Relaxed structures from a DFT study of these cases:
- MoCl5 adsorbed on a full inhibitor layer of (dimethylamino)trimethylsilane (bound by SiMe3(NMe2) + H* → SiC3H9* + C2H7N; 2.8 per nm²) on Cu2O(100) with 5.6 bridging OH per nm² (a model of copper's native oxide)
- the reaction O-H* + MoCl5 → O-MoCl4* + HCl at a full inhibitor layer of (dimethylamino)trimethylsilane (bound by SiMe3(NMe2) + H* → SiC3H9* + C2H7N; 2.8 per nm²) on Cu2O(100) with 5.6 bridging OH per nm² (a model of copper's native oxide)
- the reaction O-[C3H9Si]* + MoCl5 → O-MoCl4* + [C3H9Si]Cl at a full inhibitor layer of (dimethylamino)trimethylsilane (bound by SiMe3(NMe2) + H* → SiC3H9* + C2H7N; 2.8 per nm²) on Cu2O(100) with 5.6 bridging OH per nm² (a model of copper's native oxide)
- MoCl5 adsorbed on a full inhibitor layer of (dimethylamino)trimethylsilane (bound by SiMe3(NMe2) + H* → SiC3H9* + C2H7N; 2.8 per nm²), less one molecule per cell, on Cu2O(100) with 5.6 bridging OH per nm² (a model of copper's native oxide)
- the reaction O-H* + MoCl5 → O-MoCl4* + HCl at a full inhibitor layer of (dimethylamino)trimethylsilane (bound by SiMe3(NMe2) + H* → SiC3H9* + C2H7N; 2.8 per nm²), less one molecule per cell, on Cu2O(100) with 5.6 bridging OH per nm² (a model of copper's native oxide)
- the reaction O-[C3H9Si]* + MoCl5 → O-MoCl4* + [C3H9Si]Cl at a full inhibitor layer of (dimethylamino)trimethylsilane (bound by SiMe3(NMe2) + H* → SiC3H9* + C2H7N; 2.8 per nm²), less one molecule per cell, on Cu2O(100) with 5.6 bridging OH per nm² (a model of copper's native oxide)

They can include metastable forms and reference structures, such as a clean host or a free molecule. Learned potentials proposed many of the starting structures, and made any amorphous part.

A slab (C9Cu64H40O40Si3), relaxed in r2SCAN+rVV10 with the first 56 atoms held:
156
Lattice="11.9648 0 0 0 11.9648 0 0 0 25" pbc="T T F"
H 2.984 0.804 6.008
H 8.967 0.816 6.012
H 5.975 3.802 6.002
H 11.955 3.81 6.005
H 2.991 6.791 6.003
H 8.97 6.787 6
H 5.982 9.79 6.003
H 11.963 9.783 6.015
O 5.976 2.989 6.521
O 11.957 2.994 6.521
O 2.989 5.976 6.522
O 8.971 5.975 6.521
O 5.98 8.975 6.521
O 11.962 8.967 6.53
O 2.984 11.954 6.526
O 8.966 11.963 6.525
Cu 1.565 0.014 7.71
Cu 4.402 0.014 7.711
Cu 7.549 0.019 7.712
Cu 10.384 0.017 7.71
Cu 1.411 3.013 7.706
Cu 4.558 3.011 7.706
Cu 7.394 3.013 7.707
Cu 10.54 3.014 7.707
Cu 1.57 6.001 7.707
Cu 4.406 5.999 7.708
Cu 7.552 5.999 7.706
Cu 10.388 6.001 7.708
Cu 1.416 8.988 7.714
Cu 4.563 8.997 7.707
Cu 7.397 8.995 7.708
Cu 10.542 8.988 7.713
O 5.975 0.001 8.656
O 2.984 2.989 8.651
O 8.967 2.991 8.653
O 5.98 5.982 8.652
O 11.962 5.983 8.652
O 2.992 8.972 8.655
O 8.968 8.971 8.656
O 11.957 11.963 8.655
Cu 2.983 1.487 9.713
Cu 5.978 1.505 9.71
Cu 8.969 1.488 9.714
Cu 11.959 1.503 9.708
Cu 2.985 4.491 9.708
Cu 5.98 4.481 9.716
Cu 8.97 4.493 9.71
Cu 11.96 4.482 9.714
Cu 2.989 7.469 9.715
Cu 5.978 7.486 9.708
Cu 8.969 7.469 9.718
Cu 11.961 7.485 9.71
Cu 2.986 10.476 9.71
Cu 5.977 10.463 9.717
Cu 8.969 10.476 9.71
Cu 11.958 10.46 9.715
O 5.978 2.991 10.781
O 11.95 2.99 10.792
O 2.962 5.976 10.787
O 8.959 5.978 10.791
O 0.016 8.97 10.795
O 6.014 8.971 10.793
O 2.996 11.962 10.789
O 8.947 11.963 10.788
Cu 1.489 2.975 11.848
Cu 4.486 2.984 11.846
Cu 1.524 8.958 11.847
Cu 1.497 0.006 11.854
Cu 10.441 0.012 11.855
Cu 7.464 2.998 11.856
Cu 10.459 2.992 11.869
Cu 1.47 5.956 11.863
Cu 4.45 6.026 11.861
Cu 7.468 6.018 11.866
Cu 10.441 5.956 11.873
Cu 4.53 8.96 11.876
Cu 7.511 8.964 11.869
Cu 10.494 8.963 11.871
Cu 4.48 11.921 11.874
Cu 7.469 11.939 11.881
O 11.95 0.034 12.905
O 2.993 2.96 12.91
O 8.954 3.001 12.924
O 11.938 5.933 12.94
O 5.955 6.077 12.908
O 3.019 8.938 12.92
O 9.007 8.954 12.946
O 5.971 11.895 12.945
Cu 5.958 4.451 13.754
Cu 2.909 7.349 13.845
Cu 0.047 10.417 13.834
Cu 2.959 10.527 13.843
Cu 2.984 1.393 13.868
Cu 8.973 1.432 13.873
Cu 5.963 1.519 13.858
Cu 0.018 1.58 13.895
Cu 0.018 4.368 13.904
Cu 2.924 4.522 13.87
Cu 8.965 4.558 13.893
Cu 9.017 7.374 13.892
Cu 0.034 7.529 13.85
Cu 6.161 10.322 13.88
Cu 9.021 10.548 13.869
Cu 6.134 7.57 13.955
O 5.928 3.018 14.903
O 0.148 8.98 14.982
O 2.998 11.934 15.047
O 9.02 0.012 15.056
O 0.028 2.968 15.121
O 2.873 5.938 15.054
O 8.997 5.96 15.099
O 6.336 8.963 15.129
H 9.864 0.059 15.522
H 2.022 5.954 15.51
H 0.876 2.964 15.583
H 9.834 5.92 15.578
H 2.19 11.927 15.574
H 3.375 9.189 16.082
H 5.274 11.631 16.294
H 4.984 5.554 16.37
H 6.762 5.56 16.396
Si 5.882 3.26 16.543
H 9.467 8.247 16.502
Si 11.829 9.002 16.608
H 3.924 7.615 16.668
Si 5.787 9.241 16.672
H 9.534 9.994 16.654
H 6.972 11.385 16.728
H 3.454 3.109 16.806
C 5.868 5.099 16.828
C 4.011 8.693 16.823
H 4.157 1.49 16.916
H 7.588 1.5 16.926
H 0.095 6.553 16.883
H 0.28 11.429 16.863
H 8.287 3.117 16.992
C 10.009 9.066 16.984
C 5.948 11.074 16.952
C 4.295 2.532 17.208
H 1.648 7.367 17.167
H 1.768 10.508 17.175
C 7.421 2.517 17.285
C 0.571 7.432 17.334
C 0.686 10.522 17.326
H 7.36 7.485 17.473
H 3.618 8.926 17.818
H 5.854 5.337 17.895
C 6.812 8.31 17.929
H 5.722 11.36 17.983
H 9.845 8.975 18.061
H 4.249 2.594 18.299
H 7.382 2.492 18.378
H 0.397 7.373 18.411
H 7.536 8.97 18.407
H 0.503 10.602 18.4
H 6.172 7.89 18.709

A slab (C9Cu64H40O40Si3), relaxed in r2SCAN+rVV10 with the first 56 atoms held:
156
Lattice="11.9648 0 0 0 11.9648 0 0 0 25" pbc="T T F"
H 2.984 0.804 6.008
H 8.967 0.816 6.012
H 5.975 3.802 6.002
H 11.955 3.81 6.005
H 2.991 6.791 6.003
H 8.97 6.787 6
H 5.982 9.79 6.003
H 11.963 9.783 6.015
O 5.976 2.989 6.521
O 11.957 2.994 6.521
O 2.989 5.976 6.522
O 8.971 5.975 6.521
O 5.98 8.975 6.521
O 11.962 8.967 6.53
O 2.984 11.954 6.526
O 8.966 11.963 6.525
Cu 1.565 0.014 7.71
Cu 4.402 0.014 7.711
Cu 7.549 0.019 7.712
Cu 10.384 0.017 7.71
Cu 1.411 3.013 7.706
Cu 4.558 3.011 7.706
Cu 7.394 3.013 7.707
Cu 10.54 3.014 7.707
Cu 1.57 6.001 7.707
Cu 4.406 5.999 7.708
Cu 7.552 5.999 7.706
Cu 10.388 6.001 7.708
Cu 1.416 8.988 7.714
Cu 4.563 8.997 7.707
Cu 7.397 8.995 7.708
Cu 10.542 8.988 7.713
O 5.975 0.001 8.656
O 2.984 2.989 8.651
O 8.967 2.991 8.653
O 5.98 5.982 8.652
O 11.962 5.983 8.652
O 2.992 8.972 8.655
O 8.968 8.971 8.656
O 11.957 11.963 8.655
Cu 2.983 1.487 9.713
Cu 5.978 1.505 9.71
Cu 8.969 1.488 9.714
Cu 11.959 1.503 9.708
Cu 2.985 4.491 9.708
Cu 5.98 4.481 9.716
Cu 8.97 4.493 9.71
Cu 11.96 4.482 9.714
Cu 2.989 7.469 9.715
Cu 5.978 7.486 9.708
Cu 8.969 7.469 9.718
Cu 11.961 7.485 9.71
Cu 2.986 10.476 9.71
Cu 5.977 10.463 9.717
Cu 8.969 10.476 9.71
Cu 11.958 10.46 9.715
O 5.972 2.99 10.781
O 11.932 2.989 10.792
O 3.004 5.978 10.787
O 8.954 5.978 10.792
O 0.027 8.969 10.794
O 6.003 8.97 10.793
O 2.965 11.963 10.786
O 8.958 11.963 10.79
Cu 4.474 2.985 11.838
Cu 1.475 0.014 11.864
Cu 10.444 0.004 11.869
Cu 1.464 2.991 11.855
Cu 7.45 2.969 11.865
Cu 10.433 2.974 11.86
Cu 1.51 5.952 11.856
Cu 4.485 6.01 11.875
Cu 7.474 5.994 11.883
Cu 10.454 5.954 11.851
Cu 1.531 8.97 11.852
Cu 4.525 8.969 11.886
Cu 7.506 8.967 11.861
Cu 10.501 8.969 11.863
Cu 4.45 11.904 11.865
Cu 7.468 11.912 11.867
O 11.942 0.026 12.936
O 2.976 3.004 12.897
O 8.937 2.962 12.936
O 11.963 5.918 12.904
O 5.976 6.035 12.947
O 3.019 8.985 12.937
O 9.008 8.976 12.929
O 5.956 11.851 12.91
Cu 5.937 1.512 13.754
Cu 0.053 7.501 13.83
Cu 0.041 10.393 13.844
Cu 2.918 1.447 13.861
Cu 8.966 1.399 13.899
Cu 11.906 1.587 13.904
Cu 5.954 4.446 13.858
Cu 11.924 4.373 13.896
Cu 8.972 4.539 13.877
Cu 2.986 4.561 13.866
Cu 2.952 7.394 13.855
Cu 9.025 7.387 13.859
Cu 6.174 7.609 13.879
Cu 2.885 10.577 13.855
Cu 9.007 10.553 13.881
Cu 6.149 10.358 13.955
O 5.903 2.946 14.902
O 2.861 0.035 15.046
O 3.013 5.98 15.047
O 0.14 8.94 14.974
O 11.887 2.984 15.123
O 9.046 5.963 15.056
O 6.363 8.966 15.129
O 9 11.956 15.102
H 2.019 0.053 15.52
H 9.912 5.942 15.486
H 9.849 0.002 15.563
H 11.029 2.994 15.567
H 2.221 5.96 15.599
H 3.399 8.731 16.072
H 5.304 6.302 16.286
H 4.941 0.432 16.386
H 6.718 0.39 16.381
Si 5.883 2.708 16.543
H 9.462 9.66 16.482
Si 11.83 8.921 16.602
H 6.999 6.545 16.739
H 9.54 7.919 16.682
Si 5.808 8.689 16.671
H 3.942 10.31 16.653
C 5.841 0.869 16.829
C 4.031 9.233 16.814
H 8.298 2.778 16.933
H 3.462 2.943 16.864
H 7.653 4.423 16.871
H 0.291 6.494 16.867
H 0.1 11.374 16.873
H 4.232 4.526 16.978
C 5.972 6.857 16.951
C 10.011 8.858 16.984
H 1.651 10.556 17.146
C 7.462 3.414 17.244
H 1.774 7.425 17.163
C 4.338 3.476 17.251
C 0.694 7.407 17.321
C 0.575 10.493 17.321
H 7.365 10.457 17.48
H 3.634 9.005 17.808
H 5.841 0.631 17.897
C 6.826 9.623 17.931
H 5.735 6.57 17.98
H 9.851 8.977 18.059
H 4.319 3.401 18.341
H 7.455 3.448 18.337
H 0.519 7.332 18.398
H 7.558 8.968 18.405
H 0.409 10.552 18.4
H 6.182 10.031 18.714

A slab (C9Cl5Cu64H40MoO40Si3, net moment 1 μB), relaxed in r2SCAN+rVV10 with the first 56 atoms held:
162
Lattice="11.9648 0 0 0 11.9648 0 0 0 27.5" pbc="T T F"
H 2.984 0.804 6.008
H 8.967 0.816 6.012
H 5.975 3.802 6.002
H 11.955 3.81 6.005
H 2.991 6.791 6.003
H 8.97 6.787 6
H 5.982 9.79 6.003
H 11.963 9.783 6.015
O 5.976 2.989 6.521
O 11.957 2.994 6.521
O 2.989 5.976 6.522
O 8.971 5.975 6.521
O 5.98 8.975 6.521
O 11.962 8.967 6.53
O 2.984 11.954 6.526
O 8.966 11.963 6.525
Cu 1.565 0.014 7.71
Cu 4.402 0.014 7.711
Cu 7.549 0.019 7.711
Cu 10.384 0.017 7.71
Cu 1.411 3.013 7.706
Cu 4.558 3.011 7.706
Cu 7.394 3.013 7.707
Cu 10.54 3.014 7.707
Cu 1.57 6.001 7.706
Cu 4.406 5.999 7.708
Cu 7.552 5.999 7.706
Cu 10.388 6.001 7.708
Cu 1.416 8.988 7.714
Cu 4.563 8.997 7.706
Cu 7.397 8.995 7.708
Cu 10.542 8.988 7.713
O 5.975 0.001 8.656
O 2.984 2.989 8.651
O 8.967 2.991 8.653
O 5.98 5.982 8.652
O 11.962 5.983 8.652
O 2.992 8.972 8.655
O 8.968 8.971 8.656
O 11.957 11.963 8.655
Cu 2.983 1.487 9.713
Cu 5.978 1.505 9.71
Cu 8.969 1.488 9.714
Cu 11.959 1.503 9.708
Cu 2.985 4.491 9.708
Cu 5.98 4.481 9.716
Cu 8.97 4.493 9.71
Cu 11.96 4.482 9.714
Cu 2.989 7.469 9.715
Cu 5.978 7.486 9.708
Cu 8.969 7.469 9.718
Cu 11.961 7.485 9.71
Cu 2.986 10.476 9.71
Cu 5.977 10.463 9.717
Cu 8.969 10.476 9.71
Cu 11.958 10.46 9.715
O 6.115 2.988 10.779
O 11.898 2.988 10.797
O 2.926 5.98 10.773
O 8.949 5.978 10.788
O 6.075 8.972 10.795
O 11.956 8.969 10.792
O 2.898 11.963 10.791
O 8.979 11.96 10.802
Cu 1.522 3.003 11.702
Cu 4.57 2.992 11.76
Cu 4.449 5.987 11.794
Cu 7.422 5.973 11.808
Cu 1.506 8.97 11.828
Cu 4.557 8.98 11.842
Cu 4.425 11.948 11.821
Cu 7.46 11.928 11.846
Cu 1.443 0.048 11.939
Cu 7.56 2.928 11.915
Cu 10.421 2.943 11.875
Cu 1.461 5.9 11.886
Cu 10.426 5.974 11.874
Cu 7.558 8.983 11.905
Cu 10.511 8.963 11.925
Cu 10.45 11.921 11.906
O 3.025 3.046 12.733
O 11.918 5.91 12.933
O 5.927 5.972 12.868
O 3.019 8.996 12.859
O 5.934 11.91 12.873
O 9.047 8.974 13.024
O 11.911 11.919 13.028
O 9.022 2.897 13.051
Cu 3.045 1.507 13.746
Cu 3.166 4.605 13.726
Cu 5.853 1.524 13.82
Cu 3.076 7.424 13.807
Cu 8.622 7.378 13.847
Cu 0.225 7.505 13.817
Cu 5.927 7.558 13.821
Cu 2.96 10.566 13.813
Cu 5.866 4.413 13.863
Cu 8.604 4.499 13.864
Cu 0.184 10.313 13.93
Cu 5.945 10.375 13.891
Cu 8.663 1.343 13.968
Cu 8.729 10.51 13.986
Cu 11.085 5.104 14.376
Cu 11.156 0.702 14.532
O 3.046 0.075 14.903
O 8.047 5.947 14.883
O 5.746 2.953 14.976
O 3.274 5.995 14.952
O 6.014 8.946 15.04
O 0.413 8.869 15.053
O 8.281 11.904 15.115
Cl 1.217 3.211 15.158
H 2.365 0.164 15.587
H 2.56 5.935 15.599
H 8.437 5.928 15.765
H 8.803 -0.001 15.929
H 9.877 7.41 15.963
O 10.655 1.252 16.204
H 3.197 8.936 16.232
Cl 10.515 4.486 16.361
H 5.357 6.353 16.355
H 9.511 9.075 16.422
H 6.309 0.411 16.555
H 4.554 0.612 16.598
Si 5.692 2.79 16.637
H 0.763 6.224 16.592
Si 11.933 8.574 16.631
C 10.108 8.196 16.69
Si 5.639 8.796 16.653
Mo 11.731 2.449 16.834
H 3.842 10.483 16.787
H 8.14 2.846 16.923
H 3.313 3.304 16.927
C 3.899 9.402 16.932
C 5.495 0.983 17.006
H 4.263 4.787 17.076
C 5.809 7 17.108
H 7.305 10.563 17.063
H 7.455 4.462 17.16
H 6.865 6.734 17.199
C 0.939 7.092 17.235
C 4.237 3.727 17.321
H 2.01 7.3 17.272
H 11.676 10.919 17.329
C 7.3 3.4 17.353
Cl 1.568 1.232 17.64
H 1.363 10.36 17.628
H 9.788 7.856 17.679
C 6.846 9.786 17.673
C 0.313 10.07 17.664
H 3.565 9.179 17.949
H 5.508 0.797 18.083
H 5.335 6.788 18.071
H 7.643 9.154 18.068
H 0.621 6.805 18.242
H 7.329 3.249 18.436
H 4.205 3.626 18.41
H 6.356 10.279 18.516
H 0.051 9.887 18.71
Cl 8.929 0.102 18.779
H 9.746 1.08 19.016
Cl 11.16 2.889 19.047

A slab (C9Cl4Cu64H39MoO40Si3, net moment 1 μB), relaxed in r2SCAN+rVV10 with the first 56 atoms held:
160
Lattice="11.9648 0 0 0 11.9648 0 0 0 27.5" pbc="T T F"
H 2.984 0.804 6.008
H 8.967 0.816 6.012
H 5.975 3.802 6.002
H 11.955 3.81 6.005
H 2.991 6.791 6.003
H 8.97 6.787 6
H 5.982 9.79 6.003
H 11.963 9.783 6.015
O 5.976 2.989 6.521
O 11.957 2.994 6.521
O 2.989 5.976 6.522
O 8.971 5.975 6.521
O 5.98 8.975 6.521
O 11.962 8.967 6.53
O 2.984 11.954 6.526
O 8.966 11.963 6.525
Cu 1.565 0.014 7.71
Cu 4.402 0.014 7.711
Cu 7.549 0.019 7.711
Cu 10.384 0.017 7.71
Cu 1.411 3.013 7.706
Cu 4.558 3.011 7.706
Cu 7.394 3.013 7.707
Cu 10.54 3.014 7.707
Cu 1.57 6.001 7.706
Cu 4.406 5.999 7.708
Cu 7.552 5.999 7.706
Cu 10.388 6.001 7.708
Cu 1.416 8.988 7.714
Cu 4.563 8.997 7.706
Cu 7.397 8.995 7.708
Cu 10.542 8.988 7.713
O 5.975 0.001 8.656
O 2.984 2.989 8.651
O 8.967 2.991 8.653
O 5.98 5.982 8.652
O 11.962 5.983 8.652
O 2.992 8.972 8.655
O 8.968 8.971 8.656
O 11.957 11.963 8.655
Cu 2.983 1.487 9.713
Cu 5.978 1.505 9.71
Cu 8.969 1.488 9.714
Cu 11.959 1.503 9.708
Cu 2.985 4.491 9.708
Cu 5.98 4.481 9.716
Cu 8.97 4.493 9.71
Cu 11.96 4.482 9.714
Cu 2.989 7.469 9.715
Cu 5.978 7.486 9.708
Cu 8.969 7.469 9.718
Cu 11.961 7.485 9.71
Cu 2.986 10.476 9.71
Cu 5.977 10.463 9.717
Cu 8.969 10.476 9.71
Cu 11.958 10.46 9.715
O 6.071 2.989 10.783
O 11.904 2.987 10.795
O 2.942 5.98 10.775
O 8.94 5.979 10.788
O 0.006 8.97 10.79
O 6.08 8.972 10.795
O 2.915 11.962 10.791
O 8.976 11.961 10.801
Cu 1.511 3.005 11.727
Cu 4.535 2.998 11.784
Cu 4.452 5.995 11.812
Cu 7.415 5.983 11.815
Cu 1.52 8.971 11.826
Cu 4.438 11.953 11.828
Cu 1.463 0.036 11.942
Cu 7.525 2.945 11.908
Cu 10.419 2.964 11.86
Cu 1.477 5.892 11.882
Cu 10.43 5.973 11.856
Cu 4.574 8.981 11.857
Cu 7.568 8.991 11.899
Cu 10.522 8.965 11.916
Cu 7.461 11.942 11.853
Cu 10.447 11.92 11.905
O 2.997 3.052 12.777
O 11.926 5.905 12.913
O 5.927 6.001 12.886
O 3.031 8.988 12.861
O 5.941 11.933 12.888
O 9.007 2.929 13.016
O 9.06 8.983 13.014
O 11.918 11.909 13.013
Cu 3.034 1.486 13.745
Cu 5.855 1.554 13.828
Cu 3.185 4.608 13.77
Cu 3.13 7.429 13.824
Cu 8.631 7.391 13.838
Cu 0.237 7.496 13.801
Cu 5.957 7.588 13.844
Cu 2.961 10.558 13.81
Cu 8.7 1.368 13.938
Cu 5.867 4.434 13.875
Cu 8.585 4.519 13.856
Cu 0.2 10.303 13.917
Cu 5.995 10.395 13.901
Cu 8.773 10.537 13.96
Cu 11.096 5.065 14.333
Cu 11.248 0.698 14.545
O 3.036 0.06 14.908
O 8.032 5.97 14.874
O 5.725 2.978 14.995
O 3.37 6.015 14.975
O 0.438 8.855 15.037
O 6.119 8.978 15.063
O 8.374 11.932 15.11
Cl 1.352 3.454 15.376
H 2.353 0.141 15.59
H 2.683 5.967 15.652
H 8.419 5.945 15.758
H 8.98 0.043 15.86
H 9.934 7.321 15.979
O 10.771 1.273 16.2
Cl 10.437 4.424 16.272
H 3.336 8.9 16.29
H 9.527 9.002 16.333
H 5.552 6.399 16.433
H 6.229 0.393 16.502
H 4.489 0.668 16.611
H 0.797 6.203 16.571
Si 11.956 8.549 16.611
Si 5.72 2.794 16.652
C 10.135 8.152 16.66
Si 5.778 8.856 16.685
H 3.92 10.488 16.788
Mo 11.829 2.487 16.9
H 8.182 2.765 16.856
C 5.457 0.99 16.994
C 4.022 9.416 16.97
H 4.351 4.828 17.093
H 7.408 10.689 17.08
H 3.382 3.352 17.184
H 7.555 4.382 17.194
C 0.962 7.071 17.218
C 5.982 7.071 17.18
C 7.37 3.316 17.337
H 7.04 6.822 17.294
H 2.032 7.287 17.267
H 11.721 10.904 17.302
C 4.35 3.79 17.423
C 0.333 10.042 17.649
H 1.388 10.317 17.626
Cl 1.63 1.18 17.654
H 9.807 7.858 17.661
C 6.98 9.886 17.681
H 3.702 9.214 17.996
H 5.494 0.778 18.066
H 5.495 6.869 18.138
H 7.799 9.269 18.054
H 0.638 6.779 18.221
H 7.425 3.115 18.411
H 4.457 3.781 18.512
H 6.488 10.346 18.54
H 0.058 9.865 18.692
Cl 11.291 3.033 19.05

A slab (C9Cl5Cu64H40MoO40Si3, net moment 1 μB), relaxed in r2SCAN+rVV10 with the first 56 atoms held:
162
Lattice="11.9648 0 0 0 11.9648 0 0 0 27.5" pbc="T T F"
H 2.984 0.804 6.008
H 8.967 0.816 6.012
H 5.975 3.802 6.002
H 11.955 3.81 6.005
H 2.991 6.791 6.003
H 8.97 6.787 6
H 5.982 9.79 6.003
H 11.963 9.783 6.015
O 5.976 2.989 6.521
O 11.957 2.994 6.521
O 2.989 5.976 6.522
O 8.971 5.975 6.521
O 5.98 8.975 6.521
O 11.962 8.967 6.53
O 2.984 11.954 6.526
O 8.966 11.963 6.525
Cu 1.565 0.014 7.71
Cu 4.402 0.014 7.711
Cu 7.549 0.019 7.711
Cu 10.384 0.017 7.71
Cu 1.411 3.013 7.706
Cu 4.558 3.011 7.706
Cu 7.394 3.013 7.707
Cu 10.54 3.014 7.707
Cu 1.57 6.001 7.706
Cu 4.406 5.999 7.708
Cu 7.552 5.999 7.706
Cu 10.388 6.001 7.708
Cu 1.416 8.988 7.714
Cu 4.563 8.997 7.706
Cu 7.397 8.995 7.708
Cu 10.542 8.988 7.713
O 5.975 0.001 8.656
O 2.984 2.989 8.651
O 8.967 2.991 8.653
O 5.98 5.982 8.652
O 11.962 5.983 8.652
O 2.992 8.972 8.655
O 8.968 8.971 8.656
O 11.957 11.963 8.655
Cu 2.983 1.487 9.713
Cu 5.978 1.505 9.71
Cu 8.969 1.488 9.714
Cu 11.959 1.503 9.708
Cu 2.985 4.491 9.708
Cu 5.98 4.481 9.716
Cu 8.97 4.493 9.71
Cu 11.96 4.482 9.714
Cu 2.989 7.469 9.715
Cu 5.978 7.486 9.708
Cu 8.969 7.469 9.718
Cu 11.961 7.485 9.71
Cu 2.986 10.476 9.71
Cu 5.977 10.463 9.717
Cu 8.969 10.476 9.71
Cu 11.958 10.46 9.715
O 0.003 2.986 10.792
O 5.79 2.992 10.776
O 2.934 5.978 10.79
O 9.016 5.986 10.789
O 0.107 8.973 10.77
O 5.964 8.967 10.798
O 2.993 11.957 10.792
O 9.065 11.96 10.785
Cu 7.323 2.985 11.78
Cu 10.393 2.966 11.767
Cu 10.525 5.901 11.846
Cu 4.445 6.013 11.824
Cu 7.48 5.988 11.809
Cu 7.517 9.011 11.807
Cu 4.517 11.899 11.825
Cu 7.535 11.94 11.807
Cu 4.342 2.946 11.926
Cu 1.451 5.867 11.868
Cu 4.496 8.877 11.922
Cu 10.631 9.057 11.901
Cu 10.561 11.939 11.875
Cu 1.535 11.956 11.909
Cu 1.423 2.886 11.974
Cu 1.474 8.963 12.002
O 8.848 3.012 12.779
O 5.956 6.046 12.85
O 9.057 9.126 12.826
O 6.034 11.842 12.856
O 0.003 5.832 12.983
O 3.002 8.855 13.016
O 0.07 11.871 12.987
O 2.902 2.849 13.079
Cu 11.911 7.674 13.533
Cu 8.961 4.595 13.73
Cu 6.029 1.49 13.774
Cu 8.798 1.476 13.813
Cu 11.566 1.48 13.807
Cu 6.013 4.452 13.759
Cu 6.322 7.569 13.796
Cu 9.267 7.571 13.769
Cu 11.956 10.08 13.779
Cu 11.64 4.25 13.85
Cu 6.223 10.312 13.872
Cu 3.425 10.391 13.916
Cu 8.956 10.638 13.872
Cu 3.348 1.287 13.966
Cu 2.608 4.404 14.004
Cu 2.52 7.366 13.976
O 9.308 6.063 14.819
O 10.934 2.871 14.851
O 5.965 2.988 14.857
O 8.634 0.071 15.016
O 2.219 5.885 15.025
O 6.665 8.915 15.005
O 3.963 11.795 14.956
H 8.685 6.17 15.55
H 9.287 0.171 15.728
H 11.292 2.777 15.745
H 11.856 6.81 15.703
O 0.198 10.51 15.655
H 3.56 11.767 15.839
H 2.601 5.922 15.913
H 4.286 7.331 16.056
Cl 1.529 1.452 16.196
H 3.881 9.034 16.286
H 8.287 4.255 16.381
Si 6.078 3.099 16.511
H 5.045 5.366 16.47
H 7.123 6.289 16.616
C 11.771 7.393 16.628
H 10.796 7.887 16.646
H 0.577 8.164 16.638
Si 6.289 8.642 16.605
H 6.018 0.668 16.695
H 8.461 2.551 16.746
C 4.483 8.208 16.68
H 0.312 4.183 16.786
H 3.881 4.107 16.898
C 7.856 3.436 16.962
C 4.91 4.45 17.048
Mo 0.48 11.448 17.049
H 8.394 7.441 17.136
H 4.476 1.354 17.233
H 10.559 4.421 17.167
C 7.328 7.198 17.189
H 7.556 10.672 17.233
C 5.56 1.485 17.255
Cl 10.597 0.88 17.427
C 11.575 4.486 17.567
C 6.7 10.125 17.637
H 4.121 7.993 17.687
H 5.858 10.814 17.7
Cl 2.595 10.921 17.86
H 7.979 3.671 18.024
H 5.016 4.704 18.106
Si 0.027 6.221 18.067
H 7.103 6.96 18.233
H 5.889 1.403 18.295
H 11.668 3.785 18.398
Cl 2.08 6.176 18.487
H 6.951 9.82 18.657
Cl 11.594 10.164 18.773
H 10.042 6.86 19.418
C 11.11 6.731 19.617
H 11.495 7.671 20.012
H 11.222 5.961 20.383
